Relaxed point defects in Zr3Sn7O20 (P2/c)

Each is one defect in a periodic cell, named by the atoms that it adds and removes. Nearby atoms may have rearranged, and its site needn't be the most stable one. Unless it was free, the lattice is the bulk crystal's, which may come from another functional.

Zr in place of one O atom (O159Sn56Zr25, charge +1, atomic moments summing to 0.8 μB), loosely relaxed in r2SCAN:
240
Lattice="0 11.4716 0 0.0404 5.7358 -10.4876 -24.0839 0 0.0497" pbc="T T T"
O -1.286 8.016 -10.166
O -5.83 10.856 -10.173
O -1.286 13.747 -10.165
O -5.824 16.6 -10.175
O -10.773 7.878 -10.128
O -6.057 7.978 -10.116
O -10.602 10.856 -10.07
O -1.064 10.863 -10.083
O -10.869 13.654 -10.077
O -6.066 13.706 -10.107
O -15.419 16.536 -10.086
O -1.069 16.6 -10.073
O -15.889 8.142 -10.022
O -15.418 10.724 -10.015
O -15.746 13.683 -9.997
O -20.519 13.752 -9.96
O -10.658 16.494 -10.028
O -20.541 8.004 -9.945
O -20.34 10.871 -9.918
O -20.36 16.6 -9.942
Sn -4.742 6.692 -9.267
Sn -2.391 9.565 -9.26
Zr -17.183 9.736 -9.254
Sn -4.744 12.42 -9.27
Sn -2.393 15.296 -9.259
Zr 0.024 6.768 -9.177
Zr -7.161 9.6 -9.207
Zr 0.025 12.497 -9.175
Zr -7.154 15.34 -9.23
Sn -14.168 6.39 -9.102
Sn -9.547 6.591 -9.136
Sn -19.285 6.699 -9.05
Zr -14.228 9.115 -9.116
Sn -9.554 12.423 -9.137
Sn -14.394 12.472 -9.144
Sn -11.924 15.178 -9.148
Zr -16.821 15.384 -9.069
Sn -11.512 9.462 -9.007
Sn -21.641 9.572 -9.041
Sn -19.295 12.475 -9.007
Sn -21.639 15.311 -9.041
O -3.645 5.132 -8.359
O -3.487 7.998 -8.364
O -3.648 10.866 -8.356
O -3.488 13.729 -8.365
O -8.244 7.939 -8.333
O -8.264 13.717 -8.3
O -13.247 4.872 -8.157
O -22.954 5.135 -8.218
O -8.468 5.084 -8.201
O -17.981 8.064 -8.243
O -22.957 10.865 -8.218
O -13.421 10.856 -8.213
O -8.471 10.872 -8.222
O -13.037 13.639 -8.237
O -22.724 13.747 -8.153
O -17.954 13.759 -8.2
O -18.174 5.165 -8.132
O -22.731 8.015 -8.143
O -18.191 10.961 -8.024
O -10.71 6.277 -7.459
O -5.836 6.344 -7.55
O -1.076 6.361 -7.456
O -15.638 9.246 -7.508
O -6.074 9.217 -7.479
O -1.301 9.206 -7.542
O -5.839 12.078 -7.549
O -1.075 12.093 -7.457
O -1.3 14.939 -7.542
O -6.063 14.955 -7.488
O -15.575 6.185 -7.378
O -10.713 12.016 -7.432
O -15.535 12.108 -7.428
O -15.729 14.906 -7.373
O -10.842 14.862 -7.415
O -20.369 6.363 -7.326
O -10.585 9.113 -7.273
O -20.541 9.226 -7.322
O -20.396 12.093 -7.307
O -20.538 14.954 -7.329
Sn -4.753 4.785 -6.651
Zr 0.004 4.729 -6.562
Sn -12.064 7.637 -6.601
Zr -7.18 7.579 -6.569
Sn -2.409 7.653 -6.638
Sn -4.758 10.515 -6.647
Zr 0.011 10.456 -6.553
Zr -7.149 13.346 -6.578
Sn -2.408 13.385 -6.639
Sn -9.619 4.755 -6.509
Zr -16.832 7.553 -6.544
Zr -16.886 13.31 -6.458
Sn -11.959 13.347 -6.499
Sn -14.424 4.691 -6.444
Sn -19.289 4.791 -6.427
Sn -21.649 7.656 -6.426
Sn -19.319 10.524 -6.368
Sn -14.447 10.619 -6.419
Sn -9.509 10.556 -6.448
Sn -21.658 13.393 -6.419
O -8.276 3.489 -5.674
O -3.5 3.478 -5.741
O -3.653 6.338 -5.735
O -3.5 9.214 -5.737
O -3.66 12.078 -5.736
O -13.093 3.426 -5.597
O -17.968 3.502 -5.593
O -13.338 6.307 -5.632
O -22.961 6.359 -5.596
O -8.548 6.354 -5.619
O -17.925 9.241 -5.624
O -8.221 9.223 -5.648
O -13.144 9.277 -5.633
O -22.972 12.094 -5.594
O -13.313 12.129 -5.591
O -8.494 12.116 -5.576
O -22.745 3.481 -5.536
O -18.173 6.36 -5.533
O -22.738 9.213 -5.521
O -18.217 12.082 -5.469
O -5.859 5.14 -4.942
O -1.31 8.012 -4.923
O -5.851 10.877 -4.932
O -1.313 13.745 -4.921
O -10.717 5.103 -4.796
O -1.084 5.124 -4.834
O -11 7.949 -4.816
O -15.752 8.012 -4.819
O -6.07 7.98 -4.845
O -15.575 10.94 -4.779
O -10.696 10.864 -4.781
O -1.088 10.858 -4.834
O -15.753 13.746 -4.751
O -10.892 13.721 -4.778
O -6.075 13.732 -4.846
O -20.378 5.144 -4.703
O -15.513 5.114 -4.748
O -20.54 8.027 -4.715
O -20.401 10.877 -4.666
O -20.559 13.747 -4.701
Sn -2.414 3.824 -4.019
Zr -7.177 3.894 -3.954
Sn -14.413 6.746 -3.958
Sn -4.756 6.686 -4.024
Sn -2.413 9.559 -4.015
Sn -4.759 12.428 -4.023
Sn -11.991 3.821 -3.899
Zr -16.904 3.899 -3.854
Sn -9.656 6.716 -3.92
Zr 0.001 6.761 -3.938
Zr -16.892 9.623 -3.868
Sn -12.008 9.556 -3.935
Zr -7.155 9.623 -3.933
Sn -9.615 12.43 -3.866
Sn -14.416 12.484 -3.874
Zr -0.001 12.495 -3.932
Sn -21.67 3.835 -3.821
Sn -19.292 6.718 -3.826
Sn -21.67 9.568 -3.791
Sn -19.312 12.448 -3.769
O -3.509 2.261 -3.114
O -3.67 5.124 -3.115
O -13.284 5.161 -3.067
O -8.313 7.986 -3.066
O -3.504 7.992 -3.115
O -13.337 10.838 -3.08
O -3.668 10.864 -3.114
O -17.968 2.252 -2.965
O -13.115 2.278 -2.999
O -8.307 2.264 -3.047
O -22.97 5.134 -2.977
O -8.535 5.147 -3.019
O -17.975 7.998 -2.964
O -13.161 8.022 -2.998
O -22.981 10.866 -2.968
O -8.522 10.857 -2.982
O -22.757 2.274 -2.906
O -18.209 5.183 -2.88
O -22.751 8.009 -2.904
O -18.195 10.876 -2.871
O -1.319 3.47 -2.3
O -5.874 6.311 -2.324
O -1.32 9.203 -2.296
O -5.873 12.055 -2.32
O -6.097 3.471 -2.23
O -10.734 6.334 -2.189
O -15.531 6.38 -2.225
O -1.092 6.358 -2.212
O -10.945 9.189 -2.194
O -6.077 9.2 -2.216
O -15.486 12.078 -2.165
O -10.717 12.063 -2.178
O -1.102 12.092 -2.211
O -20.59 3.495 -2.102
O -15.8 3.507 -2.139
O -10.955 3.484 -2.141
O -20.372 6.414 -2.071
O -20.567 9.227 -2.074
O -15.769 9.202 -2.145
O -20.383 12.1 -2.05
Sn -2.425 1.917 -1.392
Sn -14.429 4.826 -1.436
Sn -4.778 4.77 -1.404
Zr -7.201 7.563 -1.354
Sn -2.425 7.648 -1.391
Sn -4.767 10.515 -1.401
Zr -16.86 1.824 -1.252
Zr -7.206 1.823 -1.336
Sn -12.018 1.868 -1.297
Zr -0.009 4.723 -1.316
Sn -9.596 4.77 -1.318
Sn -12.038 7.606 -1.305
Sn -14.369 10.437 -1.347
Sn -9.643 10.468 -1.291
Zr -0.018 10.463 -1.307
Sn -21.677 1.921 -1.181
Sn -19.379 4.826 -1.214
Zr -16.893 7.597 -1.233
Sn -21.686 7.673 -1.176
Sn -19.298 10.511 -1.162
O -13.189 0.437 -0.498
O -3.682 0.61 -0.495
O -13.309 3.408 -0.493
O -3.516 3.477 -0.494
O -3.686 6.34 -0.499
O -3.515 9.212 -0.493
O -8.504 0.528 -0.37
O -22.991 0.626 -0.352
O -18.131 3.446 -0.435
O -8.309 3.467 -0.448
O -13.36 6.317 -0.401
O -8.51 6.32 -0.377
O -22.976 6.356 -0.351
O -13.138 9.121 -0.357
O -8.315 9.184 -0.447
O -22.753 3.486 -0.281
O -22.763 9.22 -0.272
O -17.972 9.2 -0.323
O -18.177 0.579 -0.243
O -18.098 6.193 -0.148

Zr in place of one O atom (O159Sn56Zr25, charge +5, atomic moments summing to 0.7 μB), loosely relaxed in r2SCAN:
240
Lattice="0 11.4716 0 0.0404 5.7358 -10.4876 -24.0839 0 0.0497" pbc="T T T"
O -10.778 11.098 -10.263
O -5.869 10.88 -10.171
O -15.532 16.449 -10.171
O -5.869 16.656 -10.19
O -6.111 7.998 -10.071
O -1.296 8.015 -10.148
O -1.069 10.861 -10.078
O -15.81 13.675 -10.094
O -1.295 13.742 -10.149
O -10.86 13.765 -10.097
O -1.071 16.597 -10.069
O -20.514 8.006 -9.959
O -15.748 7.96 -10.033
O -15.357 10.666 -10.01
O -20.518 13.739 -9.97
O -6.072 13.749 -10.045
O -10.756 16.632 -10.031
O -20.294 10.82 -9.909
O -20.353 16.583 -9.942
O -11.103 8.061 -9.791
Sn -4.734 6.71 -9.255
Zr -14.194 9.092 -9.33
Sn -14.427 12.58 -9.251
Sn -14.442 6.285 -9.156
Zr 0.017 6.756 -9.175
Zr -7.151 9.594 -9.22
Sn -2.39 9.57 -9.246
Zr -17.173 9.695 -9.176
Sn -4.744 12.426 -9.245
Sn -9.537 12.544 -9.189
Zr 0.02 12.486 -9.175
Sn -11.943 15.243 -9.16
Sn -2.387 15.294 -9.244
Zr -7.132 15.4 -9.192
Sn -19.309 6.679 -9.051
Sn -9.619 6.666 -9.099
Sn -21.658 15.298 -9.05
Zr -16.945 15.296 -9.101
Sn -21.652 9.559 -9.044
Sn -19.322 12.445 -9.026
Sn -11.092 9.886 -8.815
O -3.667 5.131 -8.367
O -8.879 10.629 -8.364
O -17.925 8.023 -8.255
O -8.323 7.96 -8.267
O -3.515 8.021 -8.337
O -3.679 10.862 -8.349
O -13.009 13.602 -8.29
O -3.509 13.738 -8.336
O -13.292 4.931 -8.193
O -22.947 5.13 -8.213
O -8.567 5.093 -8.214
O -22.717 7.998 -8.154
O -13.045 10.356 -8.233
O -22.947 10.86 -8.213
O -22.723 13.737 -8.158
O -17.929 13.682 -8.204
O -8.263 13.706 -8.246
O -18.164 5.144 -8.131
O -18.138 10.96 -8.014
O -5.872 6.331 -7.565
O -15.498 9.193 -7.615
O -5.934 12.025 -7.574
O -1.08 6.358 -7.452
O -6.143 9.242 -7.457
O -1.307 9.208 -7.534
O -10.781 11.928 -7.508
O -15.335 12.007 -7.521
O -1.078 12.089 -7.454
O -15.698 14.842 -7.454
O -1.307 14.94 -7.53
O -15.559 6.187 -7.441
O -10.81 6.275 -7.432
O -20.521 14.919 -7.358
O -10.86 14.864 -7.432
O -6.079 14.972 -7.449
O -20.336 6.353 -7.306
O -20.51 9.195 -7.349
O -20.373 12.081 -7.302
O -10.749 9.053 -7.095
Zr 0.007 4.728 -6.557
Sn -4.727 4.797 -6.639
Zr -7.148 7.576 -6.55
Sn -2.399 7.659 -6.631
Sn -4.76 10.51 -6.635
Zr 0.009 10.46 -6.55
Sn -2.399 13.386 -6.629
Sn -14.447 4.637 -6.477
Sn -9.602 4.724 -6.487
Zr -16.885 7.525 -6.494
Sn -14.334 10.495 -6.46
Zr -16.833 13.222 -6.482
Sn -11.953 13.34 -6.519
Zr -7.096 13.368 -6.534
Sn -19.298 4.74 -6.431
Sn -21.657 7.643 -6.434
Sn -19.341 10.508 -6.38
Sn -21.67 13.384 -6.43
Sn -11.841 7.502 -6.259
Sn -9.498 10.545 -6.342
O -3.694 12.094 -5.752
O -17.908 3.443 -5.65
O -3.508 3.478 -5.723
O -13.368 6.356 -5.721
O -3.668 6.357 -5.734
O -17.889 9.226 -5.691
O -3.516 9.212 -5.72
O -13.086 3.417 -5.625
O -8.273 3.492 -5.628
O -22.954 6.348 -5.59
O -8.586 6.375 -5.643
O -13.061 9.131 -5.619
O -8.243 9.221 -5.593
O -13.246 12.049 -5.634
O -22.962 12.085 -5.589
O -8.533 12.149 -5.594
O -22.732 3.478 -5.541
O -18.14 6.295 -5.512
O -22.723 9.212 -5.54
O -18.16 12.03 -5.457
O -5.878 5.175 -4.953
O -1.311 8.012 -4.916
O -15.72 8.052 -4.872
O -15.508 10.92 -4.873
O -5.877 10.901 -4.933
O -1.321 13.74 -4.908
O -15.499 5.142 -4.806
O -1.086 5.121 -4.829
O -10.762 5.18 -4.824
O -6.087 7.997 -4.817
O -1.093 10.86 -4.832
O -15.706 13.747 -4.808
O -10.878 13.744 -4.805
O -6.059 13.74 -4.803
O -20.346 5.103 -4.697
O -20.527 8.021 -4.739
O -20.373 10.85 -4.662
O -10.721 10.911 -4.745
O -20.537 13.752 -4.731
O -10.857 8.017 -4.625
Sn -2.409 3.824 -4.007
Sn -4.744 6.697 -4.01
Sn -14.425 6.787 -3.99
Sn -2.403 9.555 -4.006
Sn -4.728 12.42 -4.006
Sn -11.978 3.825 -3.912
Zr -16.913 3.912 -3.9
Zr -7.106 3.895 -3.93
Sn -9.529 6.709 -3.86
Zr -0.006 6.748 -3.936
Sn -11.987 9.604 -3.86
Zr -7.119 9.65 -3.881
Zr -16.908 9.689 -3.906
Sn -14.39 12.487 -3.925
Zr -0.004 12.488 -3.928
Sn -21.678 3.824 -3.816
Sn -19.327 6.699 -3.83
Sn -21.686 9.557 -3.802
Sn -19.335 12.446 -3.795
Sn -9.614 12.478 -3.825
O -3.519 2.271 -3.09
O -3.692 5.116 -3.112
O -13.275 5.196 -3.129
O -17.98 8.028 -3.066
O -3.511 8 -3.095
O -13.325 10.871 -3.061
O -3.672 10.858 -3.106
O -17.959 2.266 -3.012
O -13.1 2.282 -3.006
O -8.304 2.286 -3.018
O -22.96 5.13 -2.97
O -8.512 5.13 -3.022
O -13.142 8.033 -3.01
O -8.271 8.016 -3
O -22.979 10.86 -2.969
O -8.546 10.891 -2.954
O -22.741 2.265 -2.911
O -18.161 5.198 -2.868
O -22.739 7.991 -2.917
O -18.164 10.924 -2.852
O -1.322 3.472 -2.288
O -5.889 6.308 -2.318
O -15.539 6.394 -2.276
O -1.323 9.202 -2.285
O -5.892 12.042 -2.323
O -15.776 3.491 -2.17
O -6.125 3.475 -2.161
O -10.704 6.365 -2.202
O -1.094 6.354 -2.206
O -15.785 9.192 -2.218
O -6.067 9.217 -2.172
O -15.499 12.059 -2.236
O -1.102 12.093 -2.204
O -20.552 3.471 -2.112
O -10.935 3.492 -2.145
O -20.341 6.399 -2.057
O -20.559 9.209 -2.101
O -10.961 9.251 -2.129
O -20.377 12.106 -2.064
O -10.743 12.117 -2.118
Sn -14.44 4.856 -1.524
Sn -2.412 1.925 -1.38
Sn -4.763 4.78 -1.382
Sn -2.417 7.649 -1.378
Sn -14.417 10.425 -1.39
Sn -4.738 10.53 -1.377
Zr -16.919 1.775 -1.334
Zr -7.193 1.807 -1.33
Sn -12.022 1.933 -1.253
Zr -0.007 4.726 -1.311
Sn -9.576 4.795 -1.339
Zr -16.99 7.576 -1.327
Sn -12.018 7.623 -1.31
Zr -7.131 7.588 -1.305
Zr -0.018 10.464 -1.305
Sn -21.683 1.917 -1.181
Sn -19.352 4.79 -1.21
Sn -21.69 7.659 -1.187
Sn -19.339 10.516 -1.185
Sn -9.634 10.506 -1.238
O -3.7 0.635 -0.487
O -13.218 3.52 -0.541
O -3.532 3.474 -0.468
O -3.708 6.357 -0.485
O -3.522 9.212 -0.469
O -13.339 0.584 -0.424
O -18.015 3.443 -0.42
O -8.415 3.45 -0.393
O -13.392 6.345 -0.43
O -8.486 6.32 -0.356
O -18.02 9.171 -0.375
O -13.172 9.154 -0.362
O -8.33 9.214 -0.382
O -22.983 0.619 -0.347
O -8.598 0.623 -0.331
O -22.74 3.483 -0.288
O -22.966 6.345 -0.345
O -22.755 9.211 -0.288
O -18.176 0.579 -0.246
O -18.096 6.195 -0.165

Sn in place of one O atom (O159Sn57Zr24, charge +2), loosely relaxed in r2SCAN:
240
Lattice="0 11.4716 0 0.0404 5.7358 -10.4876 -24.0839 0 0.0497" pbc="T T T"
O -1.289 8.015 -10.161
O -5.844 10.874 -10.169
O -1.288 13.747 -10.16
O -5.842 16.621 -10.175
O -6.068 7.991 -10.097
O -15.949 8.082 -10.077
O -10.646 10.883 -10.054
O -1.066 10.861 -10.083
O -10.879 13.679 -10.068
O -6.073 13.725 -10.078
O -15.49 16.457 -10.147
O -1.069 16.599 -10.074
O -10.875 7.905 -10.041
O -20.537 7.996 -9.953
O -15.375 10.643 -9.995
O -15.762 13.625 -10.021
O -20.514 13.741 -9.966
O -10.69 16.538 -10.026
O -20.344 10.857 -9.931
O -20.359 16.587 -9.948
Sn -4.743 6.7 -9.259
Sn -2.392 9.566 -9.256
Zr -17.194 9.702 -9.286
Sn -4.743 12.427 -9.26
Sn -2.393 15.298 -9.253
Sn -14.361 6.334 -9.181
Zr 0.021 6.762 -9.18
Zr -7.162 9.616 -9.198
Sn -14.383 12.444 -9.166
Zr 0.021 12.491 -9.178
Sn -11.942 15.209 -9.156
Zr -7.157 15.366 -9.21
Sn -9.56 6.629 -9.13
Sn -19.291 6.683 -9.056
Sn -14.269 8.931 -9.096
Sn -9.556 12.451 -9.129
Zr -16.877 15.301 -9.082
Sn -21.647 9.562 -9.047
Sn -19.306 12.446 -9.018
Sn -21.643 15.302 -9.045
Sn -11.55 9.546 -8.942
O -3.653 5.135 -8.358
O -3.494 8.005 -8.354
O -3.655 10.868 -8.353
O -3.493 13.736 -8.355
O -8.269 7.964 -8.307
O -13.368 10.742 -8.276
O -8.278 13.742 -8.278
O -13.256 4.962 -8.195
O -22.95 5.131 -8.219
O -8.507 5.106 -8.197
O -17.974 8.045 -8.246
O -22.955 10.86 -8.219
O -8.486 10.889 -8.218
O -13.051 13.65 -8.247
O -22.72 13.739 -8.159
O -17.947 13.712 -8.193
O -18.17 5.137 -8.147
O -22.728 8.006 -8.149
O -18.191 10.926 -8.048
O -5.85 6.346 -7.548
O -1.077 6.361 -7.456
O -15.629 9.244 -7.522
O -6.084 9.226 -7.468
O -1.302 9.206 -7.54
O -5.847 12.082 -7.543
O -1.075 12.093 -7.456
O -1.301 14.94 -7.538
O -6.072 14.972 -7.472
O -15.57 6.206 -7.413
O -10.741 6.313 -7.446
O -10.726 12.027 -7.43
O -15.482 12.09 -7.445
O -15.714 14.909 -7.396
O -10.869 14.903 -7.415
O -20.358 6.353 -7.324
O -20.533 9.212 -7.334
O -20.388 12.081 -7.308
O -20.527 14.938 -7.34
O -10.597 9.162 -7.225
Zr 0.004 4.73 -6.562
Sn -4.747 4.796 -6.641
Zr -7.173 7.592 -6.557
Sn -2.406 7.656 -6.635
Sn -4.756 10.52 -6.639
Zr 0.011 10.456 -6.554
Zr -7.138 13.362 -6.571
Sn -2.405 13.387 -6.635
Sn -14.41 4.706 -6.474
Sn -9.619 4.764 -6.492
Zr -16.848 7.555 -6.528
Sn -11.925 7.672 -6.493
Sn -11.959 13.372 -6.502
Sn -19.285 4.773 -6.432
Sn -21.65 7.649 -6.433
Sn -19.319 10.513 -6.38
Sn -14.416 10.602 -6.44
Sn -9.478 10.596 -6.423
Zr -16.851 13.299 -6.447
Sn -21.661 13.386 -6.428
O -8.282 3.502 -5.657
O -3.503 3.481 -5.735
O -3.658 6.348 -5.73
O -13.325 6.39 -5.702
O -3.504 9.215 -5.731
O -13.09 9.259 -5.658
O -3.663 12.084 -5.733
O -17.931 3.497 -5.608
O -13.088 3.455 -5.601
O -22.956 6.353 -5.595
O -8.561 6.37 -5.615
O -17.91 9.235 -5.638
O -8.221 9.24 -5.627
O -22.966 12.088 -5.594
O -13.293 12.124 -5.607
O -8.495 12.152 -5.553
O -22.741 3.478 -5.545
O -18.161 6.341 -5.535
O -22.733 9.21 -5.53
O -18.193 12.067 -5.482
O -5.867 5.152 -4.936
O -1.31 8.013 -4.92
O -5.858 10.886 -4.927
O -1.315 13.747 -4.917
O -15.485 5.139 -4.787
O -10.73 5.132 -4.788
O -1.086 5.125 -4.834
O -15.731 8.018 -4.832
O -6.076 7.99 -4.829
O -15.544 10.926 -4.804
O -10.694 10.89 -4.767
O -1.089 10.857 -4.835
O -10.898 13.734 -4.771
O -6.075 13.742 -4.832
O -15.727 13.753 -4.757
O -20.363 5.128 -4.705
O -20.535 8.023 -4.728
O -10.933 7.983 -4.746
O -20.383 10.861 -4.671
O -20.552 13.747 -4.719
Sn -2.415 3.826 -4.014
Sn -4.757 6.691 -4.014
Sn -14.398 6.752 -3.962
Sn -2.413 9.56 -4.011
Sn -4.755 12.429 -4.016
Sn -11.983 3.825 -3.887
Zr -16.88 3.925 -3.863
Zr -7.165 3.896 -3.942
Sn -9.613 6.707 -3.879
Zr -0.002 6.758 -3.938
Zr -16.888 9.637 -3.876
Sn -11.982 9.582 -3.908
Zr -7.148 9.635 -3.912
Sn -14.4 12.487 -3.889
Zr -0.005 12.491 -3.934
Sn -21.677 3.831 -3.829
Sn -19.298 6.714 -3.835
Sn -21.675 9.563 -3.8
Sn -19.319 12.444 -3.791
Sn -9.618 12.45 -3.84
O -3.514 2.266 -3.107
O -3.677 5.125 -3.11
O -13.286 5.161 -3.069
O -3.508 7.997 -3.107
O -13.323 10.849 -3.082
O -3.671 10.865 -3.108
O -17.973 2.277 -3.016
O -13.124 2.289 -2.975
O -8.314 2.278 -3.024
O -22.968 5.132 -2.979
O -8.535 5.138 -2.996
O -17.971 8.004 -2.999
O -13.145 8.029 -3.007
O -8.302 7.997 -3.036
O -22.978 10.863 -2.97
O -8.532 10.87 -2.964
O -22.754 2.268 -2.915
O -18.187 5.196 -2.881
O -22.747 8.003 -2.91
O -18.172 10.9 -2.865
O -1.321 3.47 -2.297
O -5.88 6.317 -2.313
O -1.32 9.203 -2.293
O -5.881 12.056 -2.317
O -15.777 3.49 -2.151
O -6.106 3.478 -2.207
O -15.521 6.35 -2.233
O -10.733 6.332 -2.172
O -1.093 6.357 -2.212
O -15.764 9.17 -2.174
O -10.944 9.205 -2.169
O -6.078 9.205 -2.193
O -15.502 12.05 -2.206
O -10.737 12.07 -2.153
O -1.102 12.091 -2.21
O -20.587 3.485 -2.118
O -10.96 3.485 -2.121
O -20.367 6.412 -2.079
O -20.561 9.217 -2.091
O -20.378 12.099 -2.065
Sn -2.423 1.919 -1.389
Sn -14.413 4.798 -1.415
Sn -4.775 4.777 -1.392
Sn -2.422 7.65 -1.386
Sn -14.384 10.415 -1.385
Sn -4.762 10.522 -1.389
Zr -16.908 1.791 -1.316
Zr -7.198 1.827 -1.324
Sn -12.027 1.871 -1.27
Zr -0.008 4.722 -1.317
Sn -9.601 4.769 -1.293
Zr -16.91 7.56 -1.267
Sn -12.031 7.614 -1.3
Zr -7.187 7.57 -1.326
Sn -9.638 10.478 -1.268
Zr -0.016 10.462 -1.309
Sn -21.679 1.916 -1.19
Sn -19.388 4.819 -1.23
Sn -21.688 7.668 -1.181
Sn -19.309 10.503 -1.174
O -13.282 0.477 -0.485
O -3.687 0.618 -0.489
O -18.141 3.435 -0.469
O -3.521 3.478 -0.486
O -3.69 6.348 -0.491
O -3.518 9.213 -0.484
O -22.987 0.621 -0.355
O -8.534 0.561 -0.359
O -13.225 3.446 -0.4
O -8.336 3.462 -0.418
O -13.357 6.316 -0.411
O -8.526 6.327 -0.364
O -22.974 6.351 -0.353
O -13.146 9.138 -0.369
O -17.989 9.165 -0.352
O -8.322 9.196 -0.42
O -18.189 0.566 -0.256
O -22.751 3.479 -0.288
O -22.757 9.215 -0.279
O -18.097 6.174 -0.158
